Relaxed structures from a DFT study of these cases:
- a Ga vacancy with added 3 H near the interface of amorphous Al2O3 on amorphous InGaZnO4
- a Ga vacancy near the interface of amorphous Al2O3 on amorphous InGaZnO4

They can include metastable forms and reference structures, such as a clean host or a free molecule. Learned potentials proposed many of the starting structures, and made any amorphous part.

A periodic cell (Al52Ga19H3In20O158Zn20, charge +2), relaxed in r2SCAN:
272
Lattice="11 0 0 0 11 0 0 0 25.6374" pbc="T T T"
O 7.579 9.496 0.246
Ga 8.302 3.754 0.331
O 0.291 9.938 0.272
In 2.583 3.948 0.524
Zn 6.957 0.271 0.683
Zn 3.569 0.537 0.693
O 5.704 7.196 0.673
Ga 5.703 5.308 1.077
O 8.982 5.323 1.111
In 3.581 7.51 1.097
In 9.421 9.108 1.06
O 5.869 3.236 1.181
In 10.957 6.153 1.169
O 1.402 7.734 1.161
O 3.851 5.38 1.363
O 9.091 2.646 1.611
O 3.361 9.833 1.638
O 3.116 2.192 1.669
Zn 10.988 2.907 1.661
O 0.443 0.989 1.781
Zn 1.486 9.659 1.856
O 0.938 4.48 2.193
O 5.848 0.286 2.373
O 9.657 7.549 2.528
O 8.821 10.61 2.485
Ga 5.782 2.119 2.567
O 6.394 5.552 2.868
Zn 8.453 5.821 2.953
Ga 10.393 0.311 3.113
O 4.295 7.706 3.106
Ga 2.837 1.992 3.454
Zn 8.856 2.86 3.502
O 0.422 9.732 3.512
In 4.284 9.885 3.527
O 1.064 6.71 3.735
O 7.142 2.126 3.833
O 4.587 2.684 3.896
Zn 4.954 4.693 3.913
Ga 10.755 7.983 3.947
Ga 1.331 4.868 3.982
In 7.394 10.93 4.114
O 9.396 4.528 4.247
O 2.924 0.364 4.271
Zn 2.881 7.112 4.283
In 6.022 7.314 4.283
O 1.641 3.006 4.366
O 10.103 1.451 4.526
O 6.049 9.386 4.486
O 3.203 5.182 4.592
O 7.937 6.865 4.929
Zn 1.591 10.125 5.068
O 2.978 8.812 5.165
Ga 5.746 2.432 5.458
O 6.149 4.254 5.521
O 8.771 10.085 5.493
Zn 0.108 2.922 5.618
O 10.664 8.135 5.75
O 6.625 0.92 5.932
O 0.847 4.889 5.928
In 8.295 4.974 5.918
O 5.064 6.796 6.135
In 2.787 4.011 6.363
In 8.659 8.218 6.473
In 9.808 0.495 6.564
O 4.176 2.332 6.583
Zn 0.29 6.546 6.698
O 0.858 10.693 6.779
Zn 2.772 0.872 7.007
O 9.763 2.579 7.05
In 3.888 8.255 6.957
O 1.536 2.467 7.125
Zn 5.642 5.251 7.255
O 9.39 6.318 7.329
O 4.175 10.354 7.343
O 1.722 7.701 7.637
O 7 8.782 7.629
In 6.39 10.803 7.598
O 7.499 4.354 7.741
Ga 0.787 9.309 8.011
O 3.947 4.45 8.127
O 8.422 0.355 8.212
In 8.104 2.491 8.482
Ga 4.382 2.606 8.522
O 6.076 1.875 8.649
In 0.266 2.941 8.717
O 10.126 9.037 8.778
Zn 8.632 5.451 8.94
O 3.299 1.092 9.091
O 5.893 5.92 9.137
O 4.274 8.291 9.087
Ga 3.824 10.15 9.231
O 10.948 0.966 9.315
In 6.411 7.871 9.372
O 1.962 9.68 9.501
O 9.516 3.802 9.621
Zn 2.088 7.51 9.561
O 5.67 10.598 9.771
O 1.659 3.758 10.04
Ga 4.503 5.185 10.049
Zn 1.596 0.541 10.117
In 9.362 10.894 10.132
O 8.258 6.921 10.177
Ga 9.887 7.832 10.229
O 4.563 3.315 10.404
O 0.369 6.798 10.381
Zn 6.069 1.494 10.617
O 8.077 1.582 10.601
O 6.457 9.653 10.583
O 3.041 6.273 10.656
Ga 2.922 2.956 11.206
In 1.114 5.178 11.543
O 9.449 9.176 11.452
In 9.113 3.032 11.613
O 2.347 1.316 11.702
O 5.274 5.901 11.838
Zn 7.247 6.258 11.941
Ga 4.059 7.301 11.9
O 3.875 9.198 11.908
O 10.587 0.429 12.148
O 5.44 0.963 12.313
O 10.965 3.362 12.352
O 8.175 4.686 12.445
H 7.705 8.517 12.474
Zn 5.648 9.97 12.466
O 2.775 4.148 12.587
O 6.88 8.045 12.676
Ga 10.514 9.742 12.906
Ga 1.039 1.277 12.958
O 0.764 8.391 13.247
Ga 2.575 9.167 13.32
Zn 4.367 4.753 13.423
O 0.41 5.564 13.486
O 3.232 7.29 13.504
Ga 6.094 1.878 13.712
O 7.987 2.148 13.698
O 5.945 3.719 13.889
O 1.635 10.732 13.888
Al 10.997 3.943 14.118
Al 7.751 4.096 14.062
H 7.478 10.017 14.188
O 6.558 10.328 14.253
O 0.548 2.194 14.445
Al 0.663 7.004 14.399
O 9.513 10.095 14.447
H 6.12 7.821 14.54
O 9.374 3.837 14.928
In 9.387 1.205 15.01
O 7.401 5.635 15.011
O 3.193 9.214 15.124
O 4.121 5.65 15.313
O 10.149 7.287 15.273
Al 3.589 7.455 15.348
O 5.411 1.476 15.439
O 5.657 7.6 15.375
O 1.899 6.725 15.607
Al 1.993 10.4 15.694
O 3.041 3.359 15.762
Al 9.828 8.992 15.827
Al 6.259 -0.001 15.899
O 0.679 4.232 15.904
Al 5.794 5.729 15.904
Al 2.417 5.027 16.032
Al 8.676 6.507 15.952
Al 1.359 2.495 16.129
O 2.211 0.993 16.316
O 8.238 8.26 16.32
O 0.423 9.66 16.333
O 7.934 0.344 16.363
Al 4.583 2.775 16.418
O 10.511 1.938 16.674
Al 9.773 3.641 16.763
O 5.745 4.121 16.773
O 5.539 9.733 16.855
Al 6.596 8.25 16.994
O 8.94 5.235 17.174
O 8.071 2.879 17.303
O 3.88 7.626 17.282
O 6.646 6.407 17.421
O 2.697 10.14 17.641
Al 7.272 4.412 17.659
O 2.459 5.22 17.802
Al 7.925 1.235 17.907
O 4.269 1.955 17.93
Al 4.151 9.27 17.853
O 1.545 2.634 18.064
Al 0.919 9.604 18.088
Al 2.61 1.061 18.166
Al 2.683 6.863 18.372
O 10.334 3.596 18.546
O 6.464 0.568 18.631
O 1.355 7.974 18.559
Al 10.888 1.841 18.687
Al 1.171 4.334 18.729
O 6.809 8.527 18.75
O 10.207 9.149 18.681
O 0.887 0.249 18.824
O 9.326 0.898 18.889
O 0.149 5.793 18.973
Al 7.23 6.813 19.216
Al 9.482 5.098 19.311
O 7.503 4.782 19.369
O 8.963 6.866 19.407
Al 10.703 7.492 19.352
Al 5.097 1.536 19.486
O 4.546 9.335 19.625
Al 9.471 10.351 19.735
Al 6.373 9.98 19.825
O 3.332 0.886 19.885
O 3.448 6.736 19.96
O 1.92 4.256 20.386
O 5.943 6.403 20.37
O 0.482 1.958 20.461
O 5.997 2.818 20.459
O 7.972 10.232 20.555
Al 0.983 0.231 20.747
Al 6.154 4.639 20.826
Al 4.837 7.773 20.763
O 5.554 0.366 20.877
O 2.062 9.78 20.868
O 9.799 4.719 21.01
Al 3.756 10.478 20.967
Al 2.967 5.498 21.117
O 0.119 7.505 21.073
O 10.447 10.429 21.143
Al 1.328 3.013 21.526
O 6.201 8.795 21.46
O 4.399 4.593 21.667
Al 6.604 1.666 21.839
Al 1.669 8.207 21.821
Al 0.081 5.803 21.886
O 3.62 8.27 22.025
O 1.849 6.31 22.209
Al 7.588 9.629 22.172
O 8.27 2.356 22.274
O 7.198 4.878 22.324
Al 8.873 4.208 22.437
O 2.728 2.47 22.524
O 1.017 0.521 22.558
O 0.488 4.008 22.68
O 3.876 10.942 22.776
Al 10.621 10.281 22.918
O 6.975 0.116 23.023
Al 4.161 3.394 22.951
O 9.065 9.1 23.019
O 5.623 2.418 23.144
O 9.797 5.952 23.146
Al 2.491 0.874 23.337
O 0.787 8.907 23.314
O 5.029 6.452 23.615
Al 6.586 5.782 23.731
Al 4.152 7.924 23.657
Al 9.284 7.485 23.792
Al 5.351 10.839 23.767
Al 8.724 1.742 23.893
O 10.016 0.554 24.224
O 9.335 3.549 24.227
O 7.584 7.187 24.217
O 5.37 9.135 24.268
Al 0.119 3.956 24.366
O 4.075 3.495 24.716
O 2.841 8.067 24.793
O 2.164 0.545 24.994
Al 5.727 2.657 25.034
Al 1.058 8.42 25.042
O 6.707 4.623 25.11
O 7.513 1.966 25.193
O 1.019 5.173 25.239
Al 6.564 8.239 25.229
O 5.209 0.825 25.251
O 10.282 7.689 25.251
O 0.613 2.599 25.378
Al 0.464 0.767 25.539

A periodic cell (Al52Ga19H3In20O158Zn20, charge +1, net moment 1 μB), relaxed in r2SCAN:
272
Lattice="11 0 0 0 11 0 0 0 25.6374" pbc="T T T"
O 7.588 9.49 0.225
O 0.296 9.928 0.244
Ga 8.314 3.764 0.322
In 2.587 3.958 0.504
Zn 6.99 0.265 0.721
Zn 3.572 0.557 0.705
O 5.716 7.184 0.652
In 9.428 9.108 1.047
Ga 5.704 5.302 1.078
O 8.987 5.341 1.094
In 3.594 7.523 1.084
O 1.411 7.736 1.148
O 5.862 3.239 1.179
In 10.968 6.158 1.191
O 3.851 5.392 1.334
O 9.099 2.672 1.61
Zn 0.001 2.904 1.649
O 3.353 9.827 1.605
O 0.42 0.981 1.75
O 3.092 2.218 1.658
Zn 1.477 9.666 1.85
O 0.944 4.476 2.192
O 5.825 0.305 2.369
O 8.775 10.642 2.433
O 9.637 7.568 2.527
Ga 5.79 2.139 2.582
O 6.399 5.568 2.863
Zn 8.446 5.842 2.94
Ga 10.349 0.33 3.079
O 4.305 7.714 3.087
Ga 2.832 2.048 3.452
Zn 8.854 2.907 3.504
O 0.381 9.755 3.484
In 4.264 9.901 3.501
O 1.027 6.729 3.692
O 7.159 2.128 3.822
O 4.585 2.713 3.892
Zn 4.963 4.729 3.948
Ga 1.321 4.889 3.981
Ga 10.724 8.008 3.961
In 7.357 10.952 4.119
O 2.901 0.388 4.179
O 9.368 4.58 4.245
Zn 2.854 7.136 4.234
In 6.032 7.346 4.283
O 1.63 3.026 4.396
O 10.107 1.502 4.478
O 6.012 9.414 4.487
O 3.188 5.215 4.565
O 7.936 6.928 4.965
Zn 1.575 10.215 5.022
O 2.923 8.852 5.088
O 8.769 10.097 5.435
Ga 5.695 2.469 5.497
O 6.14 4.279 5.523
Zn 0.119 2.998 5.681
O 10.658 8.175 5.76
O 6.577 0.946 5.933
O 0.84 4.948 5.903
In 8.274 5.028 5.93
O 5.04 6.839 6.101
In 2.782 4.103 6.393
In 9.761 0.578 6.451
O 4.12 2.384 6.587
In 8.665 8.273 6.551
Zn 0.279 6.581 6.724
O 0.828 10.802 6.724
In 3.861 8.326 6.879
O 9.727 2.654 7.038
Zn 2.704 0.973 7.06
O 1.489 2.602 7.227
Zn 5.625 5.385 7.324
O 4.108 10.434 7.259
O 9.395 6.331 7.35
O 1.726 7.726 7.592
In 6.312 10.852 7.628
O 7.432 4.438 7.745
O 7.009 8.848 7.701
Ga 0.809 9.338 7.884
O 8.404 0.446 8.095
O 3.962 4.538 8.091
In 8.051 2.571 8.466
O 6.04 1.935 8.646
Ga 4.355 2.719 8.558
O 10.1 9.095 8.585
In 0.202 3.09 8.814
Zn 8.502 5.541 8.977
O 4.174 8.344 8.973
O 3.284 1.186 9.079
O 5.925 6.08 9.207
Ga 3.856 10.246 9.168
O 1.946 9.794 9.357
O 10.942 1.16 9.549
Zn 2.283 7.672 9.549
In 6.299 8.134 9.522
O 9.38 3.832 9.661
O 5.663 10.434 9.737
In 9.351 10.945 9.906
Zn 1.642 0.566 10.102
O 1.557 3.956 10.146
O 8.315 7.102 10.109
Ga 9.964 7.928 10.093
Ga 4.662 5.264 10.239
O 4.455 3.401 10.413
O 0.506 7.011 10.364
Zn 6.053 1.271 10.52
O 8.033 1.488 10.557
O 3.216 6.442 10.738
Ga 2.811 3.06 11.249
O 9.824 9.439 11.244
In 1.357 5.528 11.589
O 6.091 8.316 11.645
O 2.24 1.395 11.708
In 8.995 2.928 11.667
Zn 7.378 6.431 11.89
Ga 4.381 7.483 11.938
O 3.579 9.319 11.859
O 5.414 5.816 11.958
O 5.354 1.03 12.269
Zn 5.388 10.095 12.261
O 10.856 3.342 12.39
O 8.127 4.664 12.427
O 2.773 4.28 12.617
O 10.224 1.132 12.79
O 8.946 7.37 12.897
Ga 10.045 8.909 12.98
Ga 1.072 1.21 13.088
H 9.464 6.567 13.068
Ga 2.479 9.087 13.333
Zn 4.385 4.894 13.432
O 0.744 8.207 13.371
O 0.348 5.549 13.477
O 3.453 7.303 13.511
Ga 5.965 1.968 13.678
O 7.828 2.177 13.691
O 1.578 10.667 13.923
O 5.877 3.772 14.015
H 7.357 9.842 14.01
Al 0.07 3.916 14.145
Al 7.735 4.084 14.052
O 6.426 10.084 14.148
O 1.077 2.468 14.365
O 9.455 9.883 14.421
Al 0.646 6.881 14.565
H 6.062 7.984 14.638
In 9.345 1.101 14.791
O 9.413 3.767 14.878
O 7.443 5.594 15.053
O 3.145 9.167 15.149
O 5.382 1.394 15.391
O 4.165 5.631 15.397
Al 3.65 7.437 15.359
O 5.668 7.576 15.423
O 10.201 7.194 15.511
O 1.982 6.661 15.62
Al 1.963 10.368 15.693
Al 6.239 10.892 15.75
O 3.114 3.343 15.876
Al 5.843 5.641 15.925
Al 9.821 8.945 15.911
O 0.692 4.248 16
Al 1.447 2.479 16.114
Al 2.497 4.989 16.097
Al 8.652 6.461 16.071
O 7.909 0.261 16.235
O 2.255 0.943 16.33
Al 4.64 2.7 16.438
O 8.228 8.226 16.369
O 0.412 9.644 16.37
O 10.555 1.857 16.458
Al 9.813 3.537 16.697
O 5.787 4.046 16.828
O 5.554 9.719 16.853
Al 6.585 8.217 17.021
O 8.942 5.114 17.207
O 8.106 2.76 17.262
O 3.919 7.609 17.319
O 6.684 6.373 17.422
Al 7.319 4.266 17.682
O 2.704 10.096 17.687
Al 7.948 1.107 17.809
O 4.314 1.864 17.94
O 2.509 5.188 17.861
Al 4.174 9.257 17.865
O 1.556 2.564 18.068
Al 0.94 9.551 18.107
Al 2.639 1 18.17
Al 2.726 6.837 18.393
O 10.341 3.489 18.511
O 1.364 7.909 18.555
O 6.52 0.503 18.653
Al 10.916 1.772 18.696
Al 1.183 4.279 18.7
O 10.216 9.079 18.68
O 0.9 0.195 18.845
O 9.361 0.796 18.797
O 6.816 8.482 18.772
O 0.143 5.716 18.941
Al 7.239 6.754 19.202
Al 9.489 5.016 19.27
Al 10.712 7.416 19.328
O 7.509 4.699 19.378
O 8.972 6.794 19.373
Al 5.133 1.47 19.493
O 4.572 9.303 19.639
Al 9.49 10.293 19.725
Al 6.401 9.943 19.832
O 3.347 0.838 19.905
O 3.47 6.713 19.987
O 1.916 4.221 20.381
O 5.962 6.354 20.365
O 0.483 1.911 20.472
O 6.002 2.768 20.467
O 8 10.193 20.566
Al 1.004 0.187 20.75
Al 6.165 4.589 20.819
Al 4.868 7.735 20.772
O 5.579 0.317 20.891
O 2.068 9.729 20.862
O 9.808 4.67 20.989
O 0.132 7.447 21.049
Al 3.768 10.419 20.982
Al 2.976 5.455 21.112
O 10.461 10.393 21.137
Al 1.331 2.981 21.522
O 6.231 8.748 21.475
O 4.408 4.55 21.658
Al 6.616 1.628 21.841
Al 1.678 8.162 21.81
Al 0.091 5.759 21.867
O 3.641 8.268 22.019
O 1.864 6.276 22.204
Al 7.604 9.601 22.182
O 8.278 2.326 22.27
O 7.204 4.845 22.319
Al 8.877 4.175 22.42
O 2.731 2.44 22.52
O 1.036 0.473 22.56
O 0.497 3.984 22.675
O 3.891 10.918 22.786
Al 4.172 3.355 22.943
Al 10.631 10.249 22.914
O 6.994 0.091 23.034
O 9.083 9.074 23.023
O 5.633 2.381 23.146
O 9.808 5.925 23.127
Al 2.504 0.848 23.337
O 0.79 8.863 23.299
O 5.042 6.439 23.581
Al 4.167 7.912 23.649
Al 6.595 5.762 23.719
Al 9.302 7.455 23.788
Al 5.365 10.829 23.782
Al 8.725 1.722 23.895
O 10.022 0.54 24.21
O 9.335 3.537 24.215
O 7.596 7.167 24.202
O 5.381 9.119 24.267
Al 0.116 3.956 24.359
O 4.084 3.481 24.704
O 2.849 8.048 24.776
O 2.172 0.545 24.996
Al 5.735 2.641 25.04
Al 1.066 8.4 25.034
O 6.714 4.612 25.102
O 7.522 1.955 25.2
O 1.012 5.172 25.237
O 10.29 7.67 25.248
Al 6.581 8.225 25.216
O 5.217 0.815 25.262
O 0.611 2.594 25.36
Al 0.466 0.762 25.521

A periodic cell (Al52Ga19H3In20O158Zn20, charge +1, net moment 1 μB), relaxed in r2SCAN:
272
Lattice="11 0 0 0 11 0 0 0 25.6374" pbc="T T T"
O 7.579 9.493 0.235
Ga 8.308 3.761 0.324
O 0.285 9.929 0.258
In 2.578 3.957 0.518
Zn 6.967 0.266 0.714
Zn 3.557 0.551 0.705
O 5.716 7.193 0.689
Ga 5.696 5.304 1.093
O 8.983 5.337 1.103
In 3.584 7.521 1.098
In 9.417 9.106 1.06
O 5.845 3.24 1.186
In 10.961 6.153 1.19
O 1.399 7.735 1.16
O 3.843 5.394 1.34
O 9.095 2.669 1.612
O 3.351 9.828 1.622
O 3.096 2.21 1.669
Zn 10.998 2.905 1.657
O 0.42 0.982 1.757
Zn 1.473 9.664 1.86
O 0.946 4.479 2.191
O 5.835 0.308 2.381
O 8.786 10.637 2.444
O 9.642 7.563 2.538
Ga 5.789 2.142 2.589
O 6.397 5.553 2.882
Zn 8.45 5.836 2.954
Ga 10.361 0.319 3.091
O 4.298 7.704 3.103
Ga 2.841 2.035 3.463
Zn 8.862 2.897 3.508
O 0.394 9.749 3.504
In 4.257 9.889 3.523
O 1.032 6.714 3.716
O 7.155 2.146 3.838
O 4.593 2.713 3.911
Zn 4.974 4.721 3.978
Ga 1.324 4.875 3.993
Ga 10.733 8 3.971
In 7.362 10.939 4.109
O 2.906 0.383 4.214
O 9.395 4.57 4.242
Zn 2.858 7.121 4.254
In 6.038 7.335 4.291
O 1.619 3.016 4.371
O 10.103 1.491 4.485
O 6.02 9.399 4.477
O 3.198 5.199 4.588
O 7.944 6.902 4.971
O 2.925 8.836 5.109
Zn 1.576 10.2 5.063
O 8.77 10.074 5.427
Ga 5.736 2.458 5.5
O 6.177 4.277 5.561
Zn 0.152 2.955 5.683
O 10.665 8.157 5.772
O 6.591 0.915 5.919
O 0.863 4.926 5.932
In 8.335 5.011 5.945
O 5.052 6.828 6.117
In 2.808 4.101 6.425
In 9.759 0.553 6.452
In 8.674 8.253 6.547
O 4.17 2.399 6.603
Zn 0.313 6.573 6.742
O 0.794 10.763 6.752
In 3.854 8.306 6.906
O 9.764 2.634 7.046
Zn 2.769 0.954 7.063
O 1.535 2.545 7.188
Zn 5.705 5.384 7.321
O 4.111 10.42 7.258
O 9.427 6.326 7.351
O 1.728 7.716 7.622
In 6.355 10.847 7.628
O 7.043 8.829 7.708
O 7.502 4.455 7.78
Ga 0.793 9.322 7.937
O 8.454 0.422 8.117
O 4.028 4.555 8.1
In 8.125 2.567 8.514
O 6.117 1.937 8.621
Ga 4.43 2.707 8.557
O 10.122 9.053 8.712
In 0.273 3.032 8.803
Zn 8.635 5.55 9.001
O 4.191 8.334 8.988
O 3.333 1.186 9.093
O 5.963 6.103 9.184
Ga 3.88 10.232 9.178
O 1.963 9.783 9.366
In 6.329 8.156 9.537
O 10.98 1.151 9.646
Zn 2.251 7.639 9.59
O 9.48 3.83 9.664
O 5.7 10.461 9.674
In 9.397 10.889 9.944
O 1.7 3.898 10.04
Zn 1.702 0.54 10.142
Ga 4.621 5.285 10.146
O 8.373 7.056 10.23
Ga 10.023 7.929 10.299
O 4.567 3.411 10.377
O 0.506 6.899 10.382
Zn 6.14 1.253 10.511
O 8.108 1.49 10.556
O 3.209 6.42 10.725
Ga 2.941 3.034 11.197
O 9.879 9.446 11.388
In 1.219 5.31 11.585
O 5.966 8.486 11.579
O 2.298 1.413 11.727
In 9.186 2.826 11.703
Zn 7.398 6.104 11.772
O 3.478 9.379 11.779
O 5.427 5.843 11.867
Ga 4.361 7.516 11.87
O 5.357 1.111 12.23
O 0.038 3.393 12.341
Zn 5.218 10.193 12.333
O 8.235 4.536 12.414
O 2.842 4.25 12.565
H 7.22 8.217 12.663
O 10.2 0.834 12.76
Ga 0.942 1.507 12.933
O 7.825 7.581 13.127
Ga 10.604 9.908 13.082
O 0.72 8.33 13.339
Ga 2.474 9.073 13.291
Zn 4.393 4.97 13.403
O 0.44 5.594 13.525
O 3.512 7.374 13.479
Ga 5.961 2.042 13.649
O 7.838 2.167 13.715
O 1.359 10.724 13.783
O 5.917 3.848 13.923
H 7.346 7.339 13.938
Al 0.059 3.983 14.136
Al 7.77 4.083 14.059
O 6.029 10.034 14.193
O 0.959 2.473 14.425
Al 0.624 6.994 14.513
H 5.933 9.093 14.462
O 9.502 9.998 14.552
In 9.281 1.112 14.874
O 9.419 3.768 14.881
O 7.47 5.6 15.069
O 3.083 9.256 15.09
O 5.329 1.494 15.346
O 4.126 5.644 15.339
Al 3.715 7.505 15.339
O 10.175 7.217 15.477
O 5.654 7.582 15.469
O 1.977 6.751 15.58
Al 1.853 10.425 15.572
Al 6.112 10.951 15.73
O 3.057 3.387 15.87
Al 5.812 5.766 15.893
Al 9.806 8.942 15.913
O 0.653 4.279 16.044
Al 1.423 2.513 16.138
Al 2.453 5.061 16.058
Al 8.657 6.489 16.099
O 7.77 0.343 16.236
O 2.206 0.945 16.299
Al 4.604 2.782 16.423
O 8.229 8.241 16.417
O 0.423 9.632 16.364
O 10.52 1.879 16.542
Al 9.815 3.586 16.71
O 5.749 4.121 16.787
O 5.51 9.78 16.884
Al 6.53 8.237 16.951
O 8.982 5.163 17.24
O 8.075 2.841 17.272
O 3.861 7.661 17.331
O 6.734 6.346 17.448
Al 7.281 4.374 17.651
Al 7.883 1.177 17.803
O 2.457 5.231 17.84
O 2.701 10.15 17.765
O 4.296 1.904 17.914
Al 4.155 9.289 17.89
Al 2.629 1.014 18.148
O 1.549 2.571 18.069
Al 0.946 9.582 18.091
Al 2.69 6.872 18.38
O 10.347 3.531 18.532
O 1.327 7.936 18.578
O 6.487 0.551 18.684
Al 10.877 1.786 18.654
Al 1.165 4.288 18.69
O 6.752 8.501 18.744
O 10.192 9.108 18.666
O 9.303 0.835 18.791
O 0.846 0.21 18.85
O 0.137 5.741 19.043
Al 7.217 6.803 19.195
Al 9.451 5.027 19.287
Al 10.678 7.458 19.313
O 7.499 4.717 19.385
O 8.955 6.826 19.416
Al 5.105 1.519 19.481
O 4.55 9.336 19.672
Al 9.466 10.33 19.702
Al 6.377 9.974 19.81
O 3.33 0.9 19.902
O 3.451 6.734 19.971
O 1.918 4.216 20.366
O 5.945 6.381 20.369
O 0.449 1.928 20.467
O 5.967 2.804 20.478
O 7.978 10.189 20.552
Al 0.97 0.208 20.74
Al 6.158 4.62 20.81
Al 4.845 7.764 20.77
O 5.552 0.351 20.902
O 2.072 9.771 20.885
O 9.765 4.667 21.01
Al 3.765 10.495 20.966
Al 2.965 5.464 21.075
O 0.118 7.478 21.06
O 10.439 10.387 21.13
Al 1.324 2.981 21.508
O 6.202 8.764 21.498
O 4.383 4.583 21.675
Al 6.581 1.648 21.837
Al 1.697 8.215 21.828
Al 0.044 5.732 21.871
O 3.61 8.221 22.045
O 1.804 6.297 22.138
Al 7.586 9.61 22.173
O 8.248 2.327 22.271
O 7.176 4.854 22.331
Al 8.829 4.153 22.426
O 2.718 2.444 22.521
O 1.004 0.492 22.56
O 0.505 4 22.669
O 3.872 10.919 22.79
Al 4.153 3.371 22.947
Al 10.609 10.261 22.91
O 6.984 0.1 23.04
O 9.067 9.077 23.017
O 9.794 5.944 23.136
O 5.614 2.394 23.155
Al 2.481 0.851 23.336
O 0.778 8.878 23.304
O 5.022 6.433 23.649
Al 6.581 5.766 23.739
Al 4.159 7.91 23.671
Al 9.28 7.466 23.8
Al 5.351 10.829 23.781
Al 8.692 1.706 23.893
O 9.999 0.534 24.215
O 9.323 3.533 24.205
O 7.581 7.172 24.219
O 5.362 9.124 24.287
Al 0.106 3.949 24.353
O 4.065 3.485 24.711
O 2.83 8.049 24.787
O 2.156 0.541 24.996
Al 5.715 2.645 25.046
Al 1.051 8.408 25.045
O 6.711 4.613 25.118
O 7.505 1.959 25.206
O 1.002 5.168 25.232
Al 6.566 8.228 25.234
O 5.203 0.815 25.263
O 10.279 7.677 25.254
O 0.595 2.591 25.361
Al 0.451 0.761 25.527
